Relaxed structures from a DFT study of the aqueous equilibrium [Ru(H2O)6]³⁺ + C7H3NO4²⁻ ⇌ [Ru(C7H3NO4)(H2O)3]⁺ + 3 H2O; ligand, in any protonation state: dipicolinate

They can include metastable forms and fragments. Learned potentials proposed many of the starting structures.

A dissolved species (7 C, 9 H, 1 N, 7 O and 1 Ru atoms, charge +1, doublet), relaxed in B3LYP-D4 in a continuum of water:
25
pbc="F F F"
Ru 0.298 0.893 1.032
N -0.099 -0.342 -0.443
C 0.536 -0.163 -1.609
C 1.437 1.05 -1.595
O 2.127 1.363 -2.557
O 1.38 1.732 -0.478
C 0.303 -1.045 -2.661
C -0.599 -2.097 -2.46
C -1.253 -2.246 -1.23
C -0.976 -1.329 -0.219
C -1.57 -1.273 1.171
O -1.169 -0.241 1.872
O -2.367 -2.109 1.575
H 0.816 -0.903 -3.613
H -0.8 -2.801 -3.269
H -1.968 -3.05 -1.055
O -1.242 2.19 0.466
O 1.858 -0.35 1.603
O 0.808 2.206 2.616
H -0.987 2.788 -0.259
H -1.559 2.763 1.186
H 1.962 -1.185 1.112
H 1.87 -0.588 2.547
H 1.003 1.798 3.477
H 0.191 2.938 2.792

A dissolved species (7 C, 11 H, 1 N, 8 O and 1 Ru atoms, charge +1, doublet), relaxed in B3LYP-D4 in a continuum of water:
28
pbc="F F F"
Ru 0.085 0.567 1.225
N -0.283 -0.442 -0.55
C 0.303 -0.33 -1.758
C 1.235 0.837 -2.069
O 2.205 0.616 -2.808
O 0.922 1.968 -1.566
C 0.004 -1.234 -2.785
C -0.944 -2.231 -2.583
C -1.604 -2.287 -1.356
C -1.252 -1.376 -0.37
C -1.99 -1.302 0.936
O -1.579 -0.346 1.736
O -2.918 -2.048 1.212
H 0.514 -1.124 -3.741
H -1.185 -2.939 -3.378
H -2.39 -3.015 -1.152
O -0.815 2.161 0.333
O 1.939 1.456 0.831
O 1.117 -1.03 2.018
O 0.252 1.475 3.142
H -0.73 3.004 0.814
H -0.296 2.243 -0.538
H 1.936 1.927 -0.035
H 2.263 2.079 1.504
H 1.584 -1.621 1.401
H 1.737 -0.818 2.738
H -0.558 1.382 3.673
H 0.447 2.429 3.125

A dissolved species (7 C, 11 H, 1 N, 8 O and 1 Ru atoms, charge +1, doublet), relaxed in B3LYP-D4 in a continuum of water:
28
pbc="F F F"
Ru 1.397 -0.242 -0.25
N -0.599 0.286 -0.335
C -0.918 0.726 -1.575
C 0.096 0.437 -2.651
O 1.18 -0.146 -2.228
O -0.12 0.704 -3.829
C -2.131 1.348 -1.863
C -3.055 1.528 -0.839
C -2.753 1.028 0.426
C -1.528 0.388 0.638
C -1.298 -0.326 1.937
O -0.786 -1.432 2.004
O -1.759 0.337 2.981
H -2.326 1.678 -2.884
H -4.007 2.029 -1.024
H -3.465 1.102 1.247
O 3.481 -0.671 -0.41
O 0.844 -2.307 -0.221
O 1.808 1.635 -0.157
O 1.754 -0.406 1.843
H 2.768 1.758 -0.068
H 1.166 -1.033 2.301
H 3.744 -1.532 -0.042
H 1.557 -2.925 0.011
H 2.664 -0.665 2.069
H -1.659 -0.198 3.794
H 0.145 -2.429 0.453
H 3.8 -0.672 -1.329

A dissolved species (7 C, 9 H, 1 N, 7 O and 1 Ru atoms, charge +1, doublet), relaxed in B3LYP-D4 in a continuum of water:
25
pbc="F F F"
Ru -1.132 0.145 0.794
N 0.459 -0.056 -0.344
C 0.912 1.025 -0.993
C 0.035 2.237 -0.779
O -1.027 1.991 -0.053
O 0.297 3.33 -1.265
C 2.065 0.931 -1.768
C 2.714 -0.308 -1.846
C 2.204 -1.42 -1.165
C 1.047 -1.257 -0.407
C 0.304 -2.305 0.388
O -0.8 -1.859 0.934
O 0.698 -3.461 0.48
H 2.437 1.808 -2.298
H 3.62 -0.409 -2.447
H 2.685 -2.397 -1.22
O 0.127 0.575 2.389
O -2.433 -0.334 -0.779
O -2.809 0.429 2.053
H -0.15 1.336 2.931
H -2.687 0.229 2.998
H -3.181 0.282 -0.87
H -3.633 -0.011 1.782
H 1.067 0.722 2.181
H -2.822 -1.222 -0.698

A dissolved species with 12 outer waters (7 C, 33 H, 1 N, 19 O and 1 Ru atoms, charge +1, doublet), relaxed in B3LYP-D4 in a continuum of water:
61
pbc="F F F"
Ru 0.154 -0.87 -0.363
N 1.13 -1.331 -1.984
C 1.453 -0.342 -2.828
C 0.947 1 -2.369
O 0.281 0.978 -1.252
O 1.141 2.029 -3.025
C 2.17 -0.636 -3.986
C 2.526 -1.969 -4.224
C 2.159 -2.977 -3.321
C 1.441 -2.618 -2.184
C 0.92 -3.535 -1.094
O 0.23 -2.932 -0.155
O 1.126 -4.741 -1.12
H 2.438 0.161 -4.68
H 3.089 -2.227 -5.123
H 2.419 -4.022 -3.496
O 1.935 -0.643 0.578
O -1.652 -1.117 -1.303
O -0.849 -0.238 1.393
H 1.906 -0.717 1.581
H -0.971 -0.889 2.138
H -2.065 -0.255 -1.636
H -1.667 0.303 1.255
H 2.494 0.157 0.316
H -2.328 -1.542 -0.694
O -1.549 -3.938 1.593
H -1.607 -4.9 1.691
H -0.834 -3.762 0.933
O -2.687 1.637 0.806
H -3.362 1.982 1.411
H -1.979 2.325 0.759
O -1.438 3.229 -3.028
H -0.494 2.964 -3.014
H -1.496 3.962 -2.397
O -0.781 -2.025 3.341
H -1.078 -2.84 2.863
H -1.351 -1.943 4.121
O 1.788 -0.809 3.215
H 0.953 -1.307 3.353
H 1.53 0.128 3.336
O 2.15 3.725 -0.893
H 1.832 3.371 -1.746
H 1.337 3.75 -0.347
O -0.347 3.097 0.424
H -0.159 2.383 -0.225
H 0.068 2.775 1.256
O -2.882 1.11 -1.918
H -2.355 1.834 -2.334
H -2.965 1.377 -0.975
O 3.412 1.391 -0.13
H 2.959 2.245 -0.349
H 4.072 1.614 0.543
O -3.375 -2.309 0.32
H -3.702 -1.678 0.979
H -2.821 -2.947 0.829
O 0.614 1.764 2.717
H 0.1 1.056 2.272
H 0.037 2.072 3.453
O -0.988 2.685 4.782
H -1.158 2.016 5.464
H -1.871 2.939 4.469
